Relaxed structures: Fm-3m Li2O(111) on R-3m Ca2Pt3O8(0001)

4 cells of Li2O(111) on 1 of Ca2Pt3O8(0001), with [01-1] along [1-210]; the film is strained by −3.5% and −3.5% in the plane and +1.8% along its normal. The learned potential PET-MAD placed the film on the substrate, for up to three pairs of terminations. DFT then relaxed up to 6 Å on each side of the interface, with the rest of the substrate held and the rest of the film rigid, and the same atoms of each slab alone.

The interface (10 Ca, 56 Li, 68 O and 15 Pt atoms), relaxed in r2SCAN+rVV10:
149
Lattice="6.2275 0 0 -3.1138 5.3932 0 0 0 56" pbc="T T F"
Ca 6.223 0.005 6.701
O 1.746 1.011 7.346
O 4.475 1.016 7.342
O 3.114 3.379 7.345
O 0.001 3.599 7.421
Pt 3.113 0.012 8.41
Pt 1.563 2.697 8.41
Pt 4.664 2.698 8.41
O 3.111 1.802 9.399
O -0.001 1.978 9.485
O -1.403 4.41 9.489
O 1.402 4.41 9.486
Ca 0 0.002 10.67
Ca 0 3.596 11.276
O 0 1.61 12.423
O -1.72 4.588 12.423
O 1.72 4.588 12.423
O 3.114 1.798 12.551
Pt 1.557 0.899 13.515
Pt 4.671 0.899 13.515
Pt 3.114 3.595 13.515
O 0 0 14.478
O 3.114 0.188 14.606
O 1.72 2.603 14.606
O 4.508 2.603 14.606
Ca 0 3.595 15.74
Ca 3.114 1.798 16.393
O -1.394 2.791 17.526
O 1.394 2.791 17.526
O 0 5.205 17.526
O 0 0 17.654
Pt 0 1.798 18.618
Pt -1.557 4.494 18.618
Pt 1.557 4.494 18.618
O 0 3.595 19.581
O 1.394 0.805 19.709
O 4.833 0.805 19.709
O 3.114 3.783 19.709
Ca 3.114 1.798 20.843
Ca 0 0 21.496
O 1.72 0.993 22.629
O 4.508 0.993 22.629
O 3.114 3.408 22.629
O 0 3.595 22.757
Pt 3.114 0 23.721
Pt -1.557 2.697 23.721
Pt 1.557 2.697 23.721
O 3.114 1.798 24.685
O 0 1.986 24.812
O -1.394 4.4 24.812
O 1.394 4.4 24.812
Ca 0 0 25.975
Ca 0.001 3.595 26.542
O 0.002 1.641 27.74
O -1.691 4.572 27.74
O 1.693 4.571 27.74
O 3.116 1.797 27.835
Pt 1.572 0.906 28.817
Pt 4.659 0.906 28.817
Pt 3.115 3.579 28.817
O -3.112 5.392 29.783
O 3.116 0.298 29.902
O 1.817 2.547 29.902
O 4.415 2.547 29.902
Ca 0.002 3.595 30.168
Li 3.116 0.251 31.905
Li 1.778 2.569 31.905
Li 4.454 2.569 31.904
Li -3.112 5.391 31.92
O 0.002 3.594 32.364
O 1.564 0.9 32.708
O 4.668 0.9 32.708
O 3.116 3.588 32.708
Li 0.002 1.831 33.244
Li -1.524 4.475 33.244
Li 1.529 4.475 33.244
Li 3.116 1.796 33.466
Li 1.526 0.878 34.661
Li 4.706 0.878 34.661
Li 0.002 3.594 34.735
Li 3.116 3.632 34.661
O 0.002 1.807 35.342
O -1.545 4.487 35.342
O 1.549 4.487 35.342
O 3.116 1.796 35.369
Li 3.116 0.013 36.022
Li 1.572 2.687 36.022
Li 4.66 2.687 36.022
Li -3.111 5.391 36.027
Li 0.002 1.796 37.359
Li 3.116 1.796 37.359
Li -1.555 4.493 37.359
Li 1.559 4.493 37.359
O -1.555 2.695 38.034
O 1.559 2.695 38.034
O -3.112 5.391 38.034
O 0.002 5.391 38.034
Li 1.559 0.897 38.71
Li 4.673 0.897 38.71
Li 0.002 3.594 38.71
Li 3.116 3.594 38.71
Li -1.555 2.695 40.043
Li 1.559 2.695 40.043
Li -3.112 5.391 40.043
Li 0.002 5.391 40.043
O 1.559 0.897 40.718
O 4.673 0.897 40.718
O 0.002 3.593 40.718
O 3.116 3.593 40.718
Li 0.002 1.796 41.394
Li 3.116 1.796 41.394
Li -1.555 4.493 41.394
Li 1.559 4.493 41.394
Li 1.559 0.897 42.727
Li 4.673 0.897 42.727
Li 0.002 3.594 42.727
Li 3.116 3.594 42.727
O 0.002 1.796 43.402
O 3.116 1.796 43.402
O -1.555 4.492 43.402
O 1.559 4.492 43.402
Li -1.555 2.695 44.078
Li 1.559 2.695 44.078
Li -3.112 5.392 44.078
Li 0.002 5.392 44.078
Li 0.004 1.796 45.392
Li 3.118 1.796 45.392
Li -1.553 4.492 45.392
Li 1.561 4.492 45.392
O 0.005 0.001 46.052
O 3.119 0.001 46.052
O -1.552 2.697 46.052
O 1.562 2.697 46.052
Li 1.562 0.897 46.728
Li 4.675 0.897 46.728
Li 0.005 3.593 46.728
Li 3.118 3.593 46.728
Li 0.005 0 48.053
Li 3.119 0 48.053
Li -1.552 2.697 48.053
Li 1.562 2.697 48.053
O 1.562 0.899 48.727
O 4.675 0.899 48.727
O 0.005 3.596 48.727
O 3.119 3.596 48.727
Li 0.006 1.797 49.383
Li 3.119 1.797 49.383
Li -1.551 4.493 49.383
Li 1.562 4.493 49.383

The strained slab of Fm-3m Li2O(111) alone (56 Li and 28 O atoms), relaxed in r2SCAN+rVV10:
84
Lattice="6.2275 0 0 -3.1138 5.3932 0 0 0 30.72" pbc="T T F"
Li -1.554 2.694 6.663
Li 1.56 2.694 6.663
Li -3.111 5.391 6.663
Li 0.003 5.391 6.663
O 1.559 0.897 7.318
O 4.673 0.897 7.318
O 0.003 3.593 7.318
O 3.116 3.593 7.318
Li 0.002 1.796 7.996
Li 3.116 1.796 7.996
Li -1.554 4.492 7.996
Li 1.559 4.492 7.996
Li 1.559 0.897 9.329
Li 4.673 0.897 9.329
Li 0.002 3.594 9.329
Li 3.116 3.594 9.329
O 0.002 1.796 10.002
O 3.116 1.796 10.002
O -1.555 4.493 10.002
O 1.559 4.493 10.002
Li -1.555 2.695 10.677
Li 1.558 2.695 10.677
Li -3.112 5.391 10.677
Li 0.002 5.391 10.677
Li 0.001 1.797 12.001
Li 3.115 1.797 12.001
Li -1.556 4.494 12.001
Li 1.558 4.494 12.001
O -1.556 2.695 12.676
O 1.558 2.695 12.676
O -3.112 5.392 12.676
O 0.001 5.392 12.676
Li 1.558 0.898 13.352
Li 4.672 0.898 13.352
Li 0.001 3.595 13.352
Li 3.115 3.595 13.352
Li -1.556 2.696 14.685
Li 1.558 2.696 14.685
Li -3.112 5.392 14.685
Li 0.001 5.392 14.685
O 1.558 0.898 15.36
O 4.672 0.898 15.36
O 0.001 3.594 15.36
O 3.115 3.594 15.36
Li 0.001 1.797 16.036
Li 3.115 1.797 16.036
Li -1.555 4.494 16.036
Li 1.558 4.494 16.036
Li 1.558 0.898 17.369
Li 4.672 0.898 17.369
Li 0.001 3.595 17.369
Li 3.115 3.595 17.369
O 0.001 1.797 18.044
O 3.115 1.797 18.044
O -1.556 4.493 18.044
O 1.558 4.493 18.044
Li -1.556 2.696 18.72
Li 1.558 2.696 18.72
Li -3.112 5.392 18.72
Li 0.001 5.392 18.72
Li 0.003 1.796 20.034
Li 3.117 1.796 20.034
Li -1.554 4.493 20.034
Li 1.56 4.493 20.034
O 0.004 0.002 20.693
O 3.118 0.002 20.693
O -1.552 2.698 20.693
O 1.561 2.698 20.693
Li 1.561 0.898 21.37
Li 4.674 0.898 21.37
Li 0.004 3.594 21.37
Li 3.118 3.594 21.37
Li 0.004 0.001 22.695
Li 3.118 0.001 22.695
Li -1.552 2.698 22.695
Li 1.561 2.698 22.695
O 1.561 0.9 23.369
O 4.675 0.9 23.369
O 0.004 3.596 23.369
O 3.118 3.596 23.369
Li 0.005 1.797 24.025
Li 3.118 1.797 24.025
Li -1.552 4.494 24.025
Li 1.562 4.494 24.025
